Relaxed point defects in Ir2SbAsS2 (R3)

Each is one defect in a periodic cell, named by the atoms that it adds and removes. Nearby atoms may have rearranged, and its site needn't be the most stable one. Unless it was free, the lattice is the bulk crystal's, which may come from another functional.

One Sb vacancy (As16Ir32S32Sb15, charge -3, atomic moments summing to 1.7 μB), loosely relaxed in r2SCAN+rVV10:
95
Lattice="-8.3826 -4.8397 6.8461 0 9.6794 6.8461 -8.3826 4.8397 -6.8461" pbc="T T T"
Ir -8.326 2.392 -3.366
Ir -10.506 6.011 -3.374
Ir -6.293 6.088 -3.378
S -8.339 4.837 -3.008
As -5.221 4.253 -2.155
As -10.473 2.368 -2.126
As -9.454 7.887 -2.132
S -7.196 1.714 -1.363
S -11.675 5.36 -1.355
S -6.285 7.412 -1.368
Sb -8.388 4.828 -0.553
Ir -12.502 0.12 0.009
Ir -4.11 0.088 -0.029
Ir -14.629 3.509 -0.018
Ir -6.251 3.499 -0.028
Ir -2.211 3.644 -0.006
Ir -10.613 3.652 -0.022
Ir -8.299 7.345 -0.017
Ir -10.423 10.767 -0.002
Ir -6.419 10.925 -0.012
S -12.601 2.393 0.577
S -4.186 2.411 0.564
S -8.373 9.676 0.581
Sb -6.281 -0.062 1.297
Sb -9.401 1.843 1.29
Sb -0.946 1.809 1.283
Sb -13.674 5.462 1.302
Sb -5.298 5.461 1.287
Sb -10.473 7.202 1.305
Sb -5.21 9.129 1.299
Sb -9.409 12.746 1.28
S -11.58 -0.577 2.124
S -3.087 -0.621 2.126
S -15.7 2.962 2.131
S -7.361 2.998 2.136
S -10.496 4.857 2.142
S -2.101 4.853 2.136
S -7.311 6.645 2.135
S -11.533 10.268 2.148
S -6.309 12.279 2.095
As -12.603 2.397 2.961
As -4.184 2.407 2.958
As -8.374 9.687 2.975
Ir -8.389 4.839 3.416
Ir -8.341 -2.435 3.494
Ir -10.533 1.179 3.481
Ir -6.3 1.262 3.486
Ir -12.526 4.816 3.487
Ir -4.14 4.814 3.478
Ir -14.706 8.441 3.49
Ir -6.329 8.421 3.488
Ir -10.486 8.529 3.491
Ir -2.107 8.524 3.485
S -8.39 -0.005 3.898
S -12.58 7.26 3.925
S -4.188 7.254 3.895
As -10.506 -2.468 4.721
As -5.196 -0.592 4.727
As -9.483 3.05 4.732
As -14.675 4.794 4.741
As -6.292 4.799 4.726
As -9.401 6.678 4.738
As -0.975 6.68 4.739
As -5.278 10.32 4.706
As -13.661 10.309 4.772
S -7.189 -3.137 5.525
S -11.686 0.513 5.495
S -6.279 2.589 5.499
S -11.401 4.146 5.501
S -2.993 4.136 5.492
S -15.835 7.824 5.526
S -7.489 7.782 5.505
S -10.483 9.841 5.514
S -2.079 9.846 5.5
Sb -8.381 -0.009 6.341
Sb -4.174 7.256 6.341
Sb -12.611 7.308 6.389
Ir -12.586 2.425 6.698
Ir -4.19 2.417 6.694
Ir -8.384 9.676 6.694
Ir -8.303 2.51 6.834
Ir -10.463 5.937 6.84
Ir -6.403 6.075 6.836
S -8.389 4.844 7.428
Sb -10.481 2.361 8.146
Sb -5.18 4.27 8.155
Sb -9.53 7.911 8.165
S -7.303 1.81 8.988
S -11.555 5.424 8.988
S -6.3 7.279 8.995
As -8.382 4.845 9.83
Ir -8.371 -0.005 10.248
Ir -12.592 7.266 10.244
Ir -4.189 7.256 10.257
Ir -8.364 4.835 13.499

One Sb vacancy (As16Ir32S32Sb15, charge -5), loosely relaxed in r2SCAN+rVV10:
95
Lattice="-8.3826 -4.8397 6.8461 0 9.6794 6.8461 -8.3826 4.8397 -6.8461" pbc="T T T"
Ir -8.324 2.397 -3.367
Ir -10.5 6.017 -3.379
Ir -6.316 6.134 -3.307
S -8.319 4.852 -3.023
As -5.237 4.266 -2.169
As -10.468 2.366 -2.139
As -9.445 7.887 -2.131
S -7.199 1.719 -1.359
S -11.674 5.354 -1.356
S -6.285 7.432 -1.334
Sb -8.389 4.831 -0.561
Ir -12.421 0.139 -0.005
Ir -4.123 0.093 -0.035
Ir -14.63 3.512 -0.028
Ir -6.249 3.503 -0.033
Ir -10.612 3.645 -0.03
Ir -2.213 3.638 -0.004
Ir -8.3 7.348 -0.007
Ir -10.421 10.772 0
Ir -6.413 10.928 -0.013
S -12.604 2.383 0.558
S -4.189 2.413 0.562
S -8.371 9.682 0.575
Sb -6.281 -0.071 1.303
Sb -9.418 1.831 1.288
Sb -0.929 1.792 1.271
Sb -13.675 5.452 1.304
Sb -5.3 5.461 1.286
Sb -10.476 7.189 1.301
Sb -5.209 9.141 1.308
Sb -9.391 12.76 1.269
S -11.602 -0.557 2.11
S -3.077 -0.62 2.125
S -15.687 2.952 2.139
S -7.369 2.985 2.133
S -10.507 4.843 2.14
S -2.102 4.843 2.139
S -7.311 6.646 2.134
S -11.526 10.259 2.146
S -6.31 12.274 2.096
As -12.628 2.382 2.962
As -4.181 2.405 2.958
As -8.37 9.693 2.975
Ir -8.395 4.836 3.405
Ir -8.342 -2.439 3.502
Ir -10.544 1.183 3.489
Ir -6.293 1.256 3.488
Ir -12.532 4.808 3.493
Ir -4.146 4.813 3.477
Ir -14.7 8.444 3.501
Ir -6.329 8.42 3.493
Ir -10.468 8.522 3.478
Ir -2.114 8.518 3.481
S -8.39 -0.01 3.9
S -12.577 7.264 3.934
S -4.187 7.255 3.899
As -10.52 -2.461 4.714
As -5.193 -0.606 4.722
As -9.485 3.048 4.731
As -14.68 4.804 4.747
As -6.3 4.796 4.723
As -9.398 6.671 4.737
As -0.963 6.678 4.738
As -5.278 10.324 4.703
As -13.649 10.306 4.798
S -7.201 -3.145 5.536
S -11.695 0.514 5.497
S -6.281 2.587 5.496
S -11.405 4.146 5.505
S -2.99 4.134 5.492
S -7.487 7.781 5.507
S -15.823 7.852 5.547
S -10.448 9.832 5.491
S -2.115 9.851 5.479
Sb -8.385 -0.016 6.346
Sb -4.173 7.259 6.345
Sb -12.607 7.331 6.402
Ir -12.58 2.435 6.719
Ir -4.195 2.414 6.693
Ir -8.376 9.671 6.697
Ir -8.302 2.507 6.829
Ir -10.466 5.936 6.835
Ir -6.398 6.071 6.834
S -8.389 4.84 7.433
Sb -10.473 2.353 8.151
Sb -5.181 4.265 8.161
Sb -9.539 7.913 8.173
S -7.301 1.807 8.991
S -11.543 5.429 8.988
S -6.306 7.27 9.002
As -8.382 4.842 9.846
Ir -8.369 -0.014 10.239
Ir -4.189 7.247 10.248
Ir -12.595 7.272 10.241
Ir -8.421 4.834 13.436

One Sb vacancy (As16Ir32S32Sb15, charge +2, atomic moments summing to 0.8 μB), loosely relaxed in r2SCAN+rVV10:
95
Lattice="-8.3826 -4.8397 6.8461 0 9.6794 6.8461 -8.3826 4.8397 -6.8461" pbc="T T T"
Ir -4.245 2.451 -3.459
Ir -8.296 2.407 -3.4
Ir -10.522 5.999 -3.376
Ir -6.281 6.133 -3.297
S -8.373 4.831 -2.991
As -10.497 2.388 -2.132
As -5.207 4.262 -2.079
As -9.469 7.886 -2.141
S -7.211 1.712 -1.351
S -11.679 5.364 -1.356
S -6.24 7.403 -1.38
Sb -8.388 4.824 -0.53
Ir -12.42 0.116 -0.06
Ir -4.09 0.087 -0.01
Ir -14.63 3.498 -0.008
Ir -6.262 3.497 -0.007
Ir -10.611 3.656 -0.014
Ir -2.22 3.665 -0.006
Ir -8.279 7.342 -0.05
Ir -10.433 10.753 -0.024
Ir -6.403 10.991 0.033
S -12.61 2.392 0.605
S -4.196 2.419 0.585
S -8.371 9.677 0.568
Sb -6.295 -0.051 1.287
Sb -1.002 1.843 1.286
Sb -9.397 1.855 1.313
Sb -13.673 5.469 1.291
Sb -5.301 5.462 1.303
Sb -10.46 7.211 1.288
Sb -5.189 9.115 1.307
Sb -9.493 12.72 1.269
S -3.122 -0.611 2.137
S -15.715 2.952 2.123
S -7.358 2.997 2.144
S -10.49 4.87 2.128
S -2.106 4.873 2.14
S -7.309 6.65 2.134
S -11.541 10.258 2.127
S -6.307 12.156 2.139
S -11.535 -0.587 2.153
As -12.561 2.436 2.996
As -4.195 2.416 2.97
As -8.384 9.671 2.961
Ir -8.386 4.836 3.401
Ir -8.332 -2.443 3.498
Ir -10.526 1.172 3.506
Ir -6.305 1.264 3.484
Ir -12.517 4.837 3.485
Ir -4.137 4.819 3.484
Ir -14.692 8.423 3.48
Ir -6.334 8.433 3.486
Ir -10.502 8.523 3.497
Ir -2.092 8.528 3.516
S -8.386 -0.002 3.901
S -12.573 7.251 3.888
S -4.194 7.257 3.898
As -10.491 -2.455 4.737
As -5.201 -0.587 4.727
As -9.463 3.056 4.732
As -14.672 4.81 4.718
As -6.296 4.8 4.725
As -9.388 6.664 4.733
As -0.997 6.654 4.727
As -13.632 10.316 4.699
As -5.289 10.313 4.732
S -7.15 -3.155 5.54
S -11.664 0.523 5.517
S -6.28 2.588 5.498
S -11.377 4.148 5.498
S -3 4.132 5.485
S -15.851 7.786 5.477
S -7.496 7.785 5.5
S -10.519 9.825 5.484
S -2.087 9.834 5.55
Sb -8.376 -0.001 6.343
Sb -4.193 7.248 6.34
Sb -12.546 7.275 6.339
Ir -12.59 2.417 6.679
Ir -4.186 2.418 6.683
Ir -8.426 9.675 6.696
Ir -8.3 2.515 6.837
Ir -10.441 5.924 6.849
Ir -6.418 6.078 6.836
S -8.381 4.839 7.427
Sb -5.188 4.268 8.132
Sb -10.481 2.379 8.152
Sb -9.505 7.888 8.167
S -7.302 1.814 8.978
S -11.542 5.424 9.001
S -6.314 7.291 8.984
As -8.368 4.838 9.818
Ir -8.382 -0.006 10.24
Ir -4.194 7.269 10.235
Ir -8.441 4.835 13.465

One Sb vacancy (As16Ir32S32Sb15, charge -2, atomic moments summing to 0.8 μB), loosely relaxed in r2SCAN+rVV10:
95
Lattice="-8.3826 -4.8397 6.8461 0 9.6794 6.8461 -8.3826 4.8397 -6.8461" pbc="T T T"
Ir -8.325 2.386 -3.359
Ir -10.506 6.012 -3.374
Ir -6.296 6.095 -3.357
S -8.349 4.83 -2.998
As -10.486 2.371 -2.128
As -5.215 4.251 -2.148
As -9.455 7.886 -2.128
S -7.195 1.714 -1.356
S -11.672 5.363 -1.357
S -6.28 7.417 -1.357
Sb -8.387 4.83 -0.545
Ir -12.531 0.107 -0.028
Ir -4.086 0.089 -0.021
Ir -14.629 3.511 -0.022
Ir -6.249 3.504 -0.024
Ir -10.613 3.65 -0.023
Ir -2.209 3.649 -0.003
Ir -8.301 7.343 -0.014
Ir -10.423 10.772 -0.006
Ir -6.421 10.922 0
S -12.606 2.393 0.574
S -4.184 2.415 0.568
S -8.375 9.674 0.585
Sb -6.281 -0.056 1.283
Sb -9.4 1.847 1.298
Sb -0.946 1.821 1.285
Sb -13.675 5.463 1.298
Sb -5.298 5.462 1.296
Sb -10.473 7.204 1.305
Sb -5.207 9.127 1.308
Sb -9.411 12.738 1.283
S -11.582 -0.585 2.119
S -3.086 -0.619 2.129
S -15.696 2.962 2.129
S -7.358 2.995 2.134
S -10.502 4.86 2.138
S -2.1 4.861 2.14
S -7.31 6.648 2.139
S -11.536 10.264 2.143
S -6.31 12.283 2.105
As -12.601 2.396 2.965
As -4.182 2.414 2.96
As -8.379 9.683 2.979
Ir -8.391 4.837 3.405
Ir -4.206 12.099 3.404
Ir -8.345 -2.432 3.486
Ir -10.535 1.172 3.484
Ir -6.294 1.26 3.478
Ir -12.53 4.814 3.486
Ir -4.137 4.818 3.484
Ir -14.708 8.433 3.476
Ir -6.331 8.426 3.493
Ir -10.497 8.523 3.499
Ir -2.096 8.528 3.504
S -8.388 -0.001 3.894
S -12.584 7.255 3.912
S -4.187 7.256 3.9
As -10.494 -2.464 4.729
As -5.194 -0.589 4.723
As -9.482 3.05 4.727
As -14.676 4.795 4.743
As -6.295 4.799 4.723
As -9.401 6.671 4.737
As -0.972 6.674 4.738
As -13.675 10.312 4.736
As -5.275 10.317 4.716
S -7.181 -3.121 5.502
S -11.685 0.514 5.502
S -6.28 2.587 5.494
S -11.4 4.141 5.5
S -2.991 4.138 5.495
S -15.828 7.807 5.511
S -7.497 7.783 5.503
S -10.519 9.837 5.526
S -2.039 9.846 5.53
Sb -8.381 -0.003 6.338
Sb -4.178 7.257 6.343
Sb -12.61 7.285 6.373
Ir -12.583 2.423 6.707
Ir -4.19 2.418 6.69
Ir -8.4 9.679 6.692
Ir -8.305 2.513 6.832
Ir -10.464 5.934 6.839
Ir -6.409 6.078 6.832
S -8.391 4.845 7.422
Sb -5.184 4.271 8.144
Sb -10.48 2.369 8.153
Sb -9.533 7.909 8.159
S -7.306 1.807 8.982
S -11.549 5.42 8.996
S -6.304 7.287 8.985
As -8.377 4.846 9.82
Ir -8.371 -0.009 10.249
Ir -4.192 7.26 10.248
Ir -8.323 4.838 13.506

One Sb vacancy (As16Ir32S32Sb15, charge -4, atomic moments summing to 0.8 μB), loosely relaxed in r2SCAN+rVV10:
95
Lattice="-8.3826 -4.8397 6.8461 0 9.6794 6.8461 -8.3826 4.8397 -6.8461" pbc="T T T"
Ir -8.327 2.392 -3.362
Ir -10.499 6.013 -3.379
Ir -6.306 6.129 -3.314
S -8.317 4.848 -3.021
As -5.229 4.265 -2.165
As -10.474 2.371 -2.136
As -9.447 7.885 -2.13
S -7.202 1.721 -1.354
S -11.673 5.359 -1.359
S -6.285 7.427 -1.335
Sb -8.384 4.835 -0.562
Ir -12.499 0.118 0
Ir -4.116 0.092 -0.032
Ir -14.627 3.507 -0.029
Ir -6.247 3.504 -0.031
Ir -2.208 3.642 -0.004
Ir -10.606 3.651 -0.031
Ir -8.3 7.35 -0.004
Ir -10.422 10.772 -0.002
Ir -6.418 10.925 -0.008
S -12.599 2.397 0.559
S -4.185 2.415 0.561
S -8.375 9.681 0.582
Sb -6.283 -0.063 1.296
Sb -9.407 1.844 1.296
Sb -0.933 1.801 1.274
Sb -13.677 5.454 1.299
Sb -5.298 5.463 1.288
Sb -10.474 7.196 1.304
Sb -5.212 9.134 1.307
Sb -9.395 12.753 1.275
S -11.58 -0.575 2.119
S -3.083 -0.62 2.121
S -15.688 2.949 2.139
S -7.362 2.994 2.133
S -10.503 4.85 2.141
S -2.098 4.849 2.139
S -7.31 6.647 2.138
S -11.532 10.262 2.146
S -6.314 12.279 2.1
As -12.618 2.378 2.964
As -4.177 2.408 2.957
As -8.376 9.69 2.978
Ir -16.751 4.829 3.399
Ir -8.392 4.838 3.41
Ir -8.341 -2.44 3.5
Ir -10.536 1.18 3.49
Ir -6.291 1.26 3.484
Ir -12.531 4.808 3.486
Ir -4.142 4.815 3.477
Ir -14.706 8.436 3.491
Ir -6.332 8.422 3.492
Ir -10.484 8.523 3.492
Ir -2.112 8.522 3.486
S -8.385 -0.009 3.897
S -12.582 7.258 3.922
S -4.187 7.256 3.898
As -10.512 -2.465 4.719
As -5.193 -0.597 4.721
As -9.483 3.048 4.73
As -14.676 4.798 4.748
As -6.295 4.798 4.724
As -9.4 6.672 4.738
As -0.97 6.677 4.737
As -5.284 10.326 4.707
As -13.661 10.308 4.766
S -7.19 -3.143 5.526
S -11.69 0.513 5.5
S -6.277 2.588 5.495
S -11.403 4.144 5.501
S -2.99 4.135 5.492
S -15.825 7.834 5.533
S -7.492 7.784 5.507
S -10.486 9.841 5.51
S -2.095 9.85 5.494
Sb -8.379 -0.013 6.343
Sb -4.175 7.258 6.342
Sb -12.611 7.304 6.385
Ir -12.579 2.434 6.716
Ir -4.192 2.414 6.696
Ir -8.391 9.675 6.697
Ir -8.301 2.508 6.83
Ir -10.465 5.935 6.837
Ir -6.403 6.076 6.832
S -8.39 4.842 7.426
Sb -10.474 2.357 8.151
Sb -5.183 4.268 8.154
Sb -9.529 7.907 8.168
S -7.302 1.806 8.988
S -11.55 5.424 8.989
S -6.305 7.277 8.995
As -8.384 4.841 9.835
Ir -12.594 7.266 10.24
Ir -4.19 7.254 10.249
Ir -8.383 4.831 13.46

One As vacancy (As15Ir32S32Sb16, charge +1), loosely relaxed in r2SCAN+rVV10:
95
Lattice="-8.3826 -4.8397 6.8461 0 9.6794 6.8461 -8.3826 4.8397 -6.8461" pbc="T T T"
Ir -10.523 5.989 -3.355
Ir -6.305 6.092 -3.347
S -8.412 4.778 -2.93
As -5.201 4.245 -2.108
As -9.463 7.879 -2.121
S -11.671 5.294 -1.363
S -6.273 7.43 -1.353
S -7.173 1.718 -1.35
Sb -8.379 4.838 -0.481
Ir -12.484 0.135 -0.046
Ir -4.088 0.084 -0.007
Ir -14.652 3.493 -0.009
Ir -6.248 3.497 0
Ir -2.224 3.65 -0.011
Ir -8.287 7.349 -0.018
Ir -10.431 10.749 -0.015
Ir -6.402 10.923 -0.004
Ir -10.62 3.733 0.137
S -12.586 2.43 0.589
S -4.188 2.411 0.58
S -8.369 9.663 0.556
Sb -14.659 -0.043 1.291
Sb -6.282 -0.038 1.29
Sb -9.387 1.85 1.319
Sb -1.009 1.837 1.306
Sb -13.682 5.458 1.293
Sb -5.286 5.462 1.303
Sb -10.468 7.215 1.298
Sb -5.179 9.104 1.3
Sb -9.469 12.707 1.292
S -11.506 -0.6 2.126
S -15.74 2.986 2.145
S -2.111 4.858 2.141
S -7.294 6.649 2.142
S -11.531 10.259 2.145
S -6.319 12.113 2.118
S -3.107 -0.65 2.172
S -7.341 2.996 2.152
S -10.458 4.858 2.154
As -8.342 9.649 2.949
As -12.585 2.403 2.976
As -4.188 2.412 2.975
Ir -8.387 4.835 3.398
Ir -8.221 12.031 3.427
Ir -4.21 12.093 3.398
Ir -8.326 -2.437 3.476
Ir -10.528 1.166 3.491
Ir -6.302 1.267 3.49
Ir -12.508 4.809 3.474
Ir -4.136 4.817 3.492
Ir -14.713 8.421 3.483
Ir -6.31 8.42 3.491
Ir -10.474 8.549 3.485
Ir -2.1 8.514 3.487
S -8.394 0.002 3.899
S -12.559 7.259 3.889
S -4.179 7.25 3.901
As -10.491 -2.461 4.715
As -5.245 -0.598 4.725
As -9.468 3.051 4.735
As -14.668 4.803 4.723
As -6.296 4.805 4.734
As -9.388 6.693 4.731
As -1.001 6.659 4.727
As -13.7 10.301 4.713
As -5.264 10.3 4.739
S -10.448 10.12 5.376
S -7.226 -3.126 5.504
S -11.682 0.518 5.503
S -6.274 2.594 5.503
S -11.383 4.14 5.497
S -2.999 4.126 5.496
S -15.87 7.78 5.493
S -7.481 7.792 5.511
S -2.087 9.848 5.494
Sb -8.392 -0.002 6.343
Sb -12.554 7.291 6.329
Sb -4.175 7.252 6.343
Ir -12.573 2.413 6.692
Ir -4.191 2.401 6.684
Ir -8.384 9.712 6.677
Ir -8.292 2.51 6.835
Ir -10.438 5.933 6.83
Ir -6.396 6.081 6.858
S -8.38 4.84 7.423
Sb -10.471 2.361 8.142
Sb -5.177 4.253 8.147
Sb -9.49 7.912 8.119
S -7.307 1.805 8.983
S -11.535 5.417 8.985
S -6.311 7.298 9.02
As -8.383 4.834 9.809
Ir -8.381 -0.009 10.243
Ir -4.322 7.24 10.207
Ir -8.389 4.835 13.54

One As vacancy (As15Ir32S32Sb16, charge +3), loosely relaxed in r2SCAN+rVV10:
95
Lattice="-8.3826 -4.8397 6.8461 0 9.6794 6.8461 -8.3826 4.8397 -6.8461" pbc="T T T"
Ir -10.523 5.989 -3.357
Ir -6.3 6.097 -3.348
S -8.407 4.782 -2.929
As -5.198 4.25 -2.106
As -9.465 7.882 -2.125
S -11.675 5.289 -1.376
S -6.275 7.429 -1.353
S -7.155 1.733 -1.342
Sb -8.381 4.85 -0.477
Ir -12.415 0.164 -0.097
Ir -4.09 0.087 -0.013
Ir -14.656 3.492 -0.015
Ir -6.255 3.495 0.007
Ir -2.227 3.655 -0.008
Ir -8.287 7.358 -0.018
Ir -10.422 10.748 -0.007
Ir -6.409 10.927 0.003
Ir -10.642 3.771 0.152
S -12.612 2.443 0.592
S -4.188 2.415 0.582
S -8.365 9.663 0.554
Sb -14.646 -0.031 1.282
Sb -6.292 -0.024 1.276
Sb -1.009 1.843 1.305
Sb -9.401 1.881 1.328
Sb -13.686 5.463 1.292
Sb -5.282 5.464 1.302
Sb -10.469 7.223 1.293
Sb -5.177 9.1 1.299
Sb -9.46 12.717 1.285
S -11.497 -0.592 2.135
S -15.742 2.992 2.145
S -2.11 4.861 2.141
S -7.29 6.651 2.14
S -11.524 10.269 2.14
S -6.302 12.115 2.104
S -3.105 -0.644 2.167
S -7.342 3.002 2.151
S -10.453 4.868 2.173
As -8.316 9.665 2.945
As -12.587 2.406 2.992
As -4.187 2.415 2.973
Ir -8.383 4.833 3.395
Ir -8.182 12.057 3.419
Ir -8.321 -2.432 3.481
Ir -10.53 1.17 3.493
Ir -6.31 1.278 3.482
Ir -12.508 4.813 3.475
Ir -4.133 4.818 3.491
Ir -14.712 8.421 3.478
Ir -6.304 8.419 3.492
Ir -2.1 8.517 3.491
Ir -10.475 8.571 3.527
S -8.394 0.012 3.902
S -4.173 7.248 3.901
S -12.571 7.257 3.888
As -10.49 -2.459 4.726
As -5.26 -0.585 4.715
As -9.465 3.051 4.74
As -14.678 4.8 4.722
As -6.287 4.802 4.731
As -9.367 6.655 4.732
As -1.003 6.659 4.725
As -13.712 10.317 4.677
As -5.25 10.294 4.734
S -7.23 -3.121 5.503
S -11.68 0.521 5.506
S -6.273 2.595 5.502
S -11.383 4.142 5.499
S -2.997 4.129 5.494
S -15.874 7.783 5.488
S -7.474 7.787 5.498
S -10.467 9.712 5.524
S -2.086 9.849 5.498
Sb -8.396 0.004 6.346
Sb -12.57 7.256 6.331
Sb -4.17 7.253 6.342
Ir -8.458 9.731 6.623
Ir -12.574 2.415 6.689
Ir -4.193 2.406 6.683
Ir -8.291 2.513 6.836
Ir -10.435 5.929 6.83
Ir -6.398 6.089 6.859
S -8.377 4.84 7.423
Sb -10.472 2.362 8.144
Sb -5.181 4.256 8.142
Sb -9.489 7.887 8.152
S -7.31 1.807 8.982
S -11.532 5.417 8.986
S -6.331 7.308 9.005
As -8.385 4.833 9.81
Ir -8.384 -0.006 10.241
Ir -12.591 7.257 10.239
Ir -4.348 7.267 10.174
Ir -8.38 4.844 13.534

One As vacancy (As15Ir32S32Sb16, charge -1), loosely relaxed in r2SCAN+rVV10:
95
Lattice="-8.3826 -4.8397 6.8461 0 9.6794 6.8461 -8.3826 4.8397 -6.8461" pbc="T T T"
Ir -10.523 6.008 -3.357
Ir -6.298 6.095 -3.361
S -8.397 4.807 -2.95
As -5.201 4.247 -2.116
As -9.466 7.887 -2.119
S -7.2 1.722 -1.354
S -11.676 5.344 -1.35
S -6.278 7.425 -1.353
Sb -8.403 4.815 -0.511
Ir -12.485 0.1 -0.027
Ir -4.098 0.09 -0.003
Ir -14.64 3.503 -0.009
Ir -6.252 3.502 -0.013
Ir -10.635 3.705 0.049
Ir -2.219 3.653 -0.016
Ir -8.293 7.34 -0.022
Ir -10.438 10.764 -0.008
Ir -6.406 10.922 -0.004
S -12.569 2.427 0.554
S -4.19 2.414 0.578
S -8.378 9.667 0.574
Sb -14.66 -0.052 1.289
Sb -6.284 -0.049 1.297
Sb -9.405 1.849 1.268
Sb -1.004 1.843 1.304
Sb -13.672 5.464 1.292
Sb -5.297 5.462 1.299
Sb -10.467 7.209 1.3
Sb -5.189 9.106 1.301
Sb -9.483 12.716 1.32
S -11.497 -0.608 2.126
S -15.734 2.991 2.144
S -7.359 2.99 2.136
S -10.486 4.854 2.132
S -2.108 4.858 2.142
S -7.307 6.648 2.136
S -6.316 12.118 2.14
S -3.112 -0.625 2.168
S -11.528 10.283 2.174
As -12.577 2.41 2.951
As -4.19 2.418 2.973
As -8.372 9.671 2.976
Ir -8.39 4.836 3.397
Ir -8.326 -2.439 3.477
Ir -10.519 1.168 3.475
Ir -6.293 1.263 3.489
Ir -12.516 4.818 3.478
Ir -4.14 4.822 3.489
Ir -14.705 8.434 3.49
Ir -6.324 8.427 3.489
Ir -10.478 8.513 3.493
Ir -2.098 8.515 3.489
Ir -8.262 12.06 3.457
S -8.381 0.001 3.891
S -12.561 7.257 3.898
S -4.186 7.254 3.903
As -10.486 -2.461 4.717
As -5.204 -0.597 4.734
As -9.468 3.05 4.722
As -14.669 4.801 4.729
As -6.299 4.802 4.729
As -9.391 6.675 4.731
As -0.999 6.664 4.735
As -13.655 10.321 4.723
As -5.28 10.31 4.742
S -10.452 9.971 5.43
S -7.203 -3.125 5.501
S -11.678 0.521 5.494
S -6.274 2.592 5.498
S -11.385 4.136 5.492
S -3 4.137 5.498
S -15.867 7.785 5.503
S -7.487 7.783 5.506
S -2.086 9.848 5.499
Sb -8.382 -0.003 6.335
Sb -12.557 7.273 6.338
Sb -4.184 7.259 6.349
Ir -12.576 2.415 6.694
Ir -4.186 2.417 6.691
Ir -8.377 9.676 6.69
Ir -8.297 2.509 6.83
Ir -10.439 5.919 6.836
Ir -6.405 6.08 6.848
S -8.376 4.836 7.425
Sb -10.473 2.36 8.144
Sb -9.483 7.895 8.126
Sb -5.163 4.273 8.157
S -7.301 1.812 8.986
S -11.539 5.413 8.988
S -6.287 7.285 9.006
As -8.376 4.838 9.816
Ir -8.378 -0.004 10.25
Ir -12.585 7.255 10.243
Ir -4.253 7.27 10.237
Ir -8.391 4.833 13.546

One As vacancy (As15Ir32S32Sb16, charge -3, atomic moments summing to 1.7 μB), loosely relaxed in r2SCAN+rVV10:
95
Lattice="-8.3826 -4.8397 6.8461 0 9.6794 6.8461 -8.3826 4.8397 -6.8461" pbc="T T T"
Ir -8.338 2.403 -3.369
Ir -10.52 6.016 -3.368
Ir -6.296 6.101 -3.364
S -8.384 4.839 -2.952
As -10.494 2.372 -2.128
As -5.183 4.252 -2.126
As -9.475 7.903 -2.126
S -7.191 1.717 -1.355
S -11.687 5.364 -1.352
S -6.275 7.438 -1.35
Sb -8.383 4.838 -0.511
Ir -12.491 0.096 -0.023
Ir -4.101 0.087 -0.022
Ir -14.639 3.503 -0.016
Ir -6.246 3.513 -0.019
Ir -10.601 3.653 -0.018
Ir -2.223 3.653 -0.02
Ir -8.306 7.352 -0.019
Ir -10.436 10.763 -0.022
Ir -6.408 10.924 -0.015
S -12.579 2.419 0.569
S -4.19 2.415 0.566
S -8.38 9.681 0.569
Sb -14.664 -0.051 1.284
Sb -6.28 -0.09 1.307
Sb -9.38 1.839 1.298
Sb -1 1.849 1.286
Sb -13.71 5.483 1.31
Sb -5.286 5.474 1.299
Sb -10.487 7.209 1.296
Sb -5.159 9.13 1.312
Sb -9.486 12.727 1.283
S -11.481 -0.609 2.133
S -3.115 -0.607 2.127
S -15.735 3 2.134
S -7.346 2.999 2.134
S -10.496 4.864 2.135
S -2.115 4.883 2.134
S -7.308 6.656 2.133
S -11.554 10.247 2.135
S -6.303 12.129 2.131
As -12.576 2.419 2.965
As -4.193 2.418 2.962
As -8.385 9.681 2.963
Ir -8.384 4.841 3.394
Ir -8.322 -2.381 3.522
Ir -10.513 1.196 3.493
Ir -6.3 1.27 3.486
Ir -12.518 4.819 3.485
Ir -4.161 4.816 3.491
Ir -14.666 8.405 3.523
Ir -6.339 8.431 3.484
Ir -10.477 8.508 3.491
Ir -2.164 8.504 3.524
S -8.382 0.033 3.89
S -12.547 7.236 3.893
S -4.229 7.241 3.893
As -10.462 -2.461 4.707
As -5.209 -0.597 4.724
As -9.457 3.062 4.738
As -14.679 4.813 4.722
As -6.306 4.806 4.736
As -9.389 6.659 4.737
As -1.016 6.694 4.713
As -13.673 10.3 4.711
As -5.266 10.31 4.721
S -7.214 -3.126 5.464
S -11.667 0.532 5.499
S -6.289 2.595 5.496
S -11.378 4.145 5.498
S -3.014 4.145 5.496
S -15.865 7.807 5.467
S -7.486 7.776 5.5
S -10.47 9.839 5.496
S -2.071 9.842 5.467
Sb -8.386 0.009 6.337
Sb -4.198 7.249 6.337
Sb -12.56 7.257 6.338
Ir -12.561 2.425 6.7
Ir -4.209 2.427 6.698
Ir -8.387 9.665 6.696
Ir -8.297 2.511 6.819
Ir -10.44 5.926 6.82
Ir -6.41 6.078 6.822
S -8.38 4.837 7.486
Sb -10.451 2.411 8.17
Sb -5.24 4.267 8.169
Sb -9.457 7.846 8.17
S -7.32 1.87 9.019
S -11.486 5.406 9.016
S -6.342 7.247 9.018
Ir -8.388 0.008 10.248
Ir -12.567 7.259 10.243
Ir -4.198 7.256 10.243
Ir -8.384 4.838 13.532
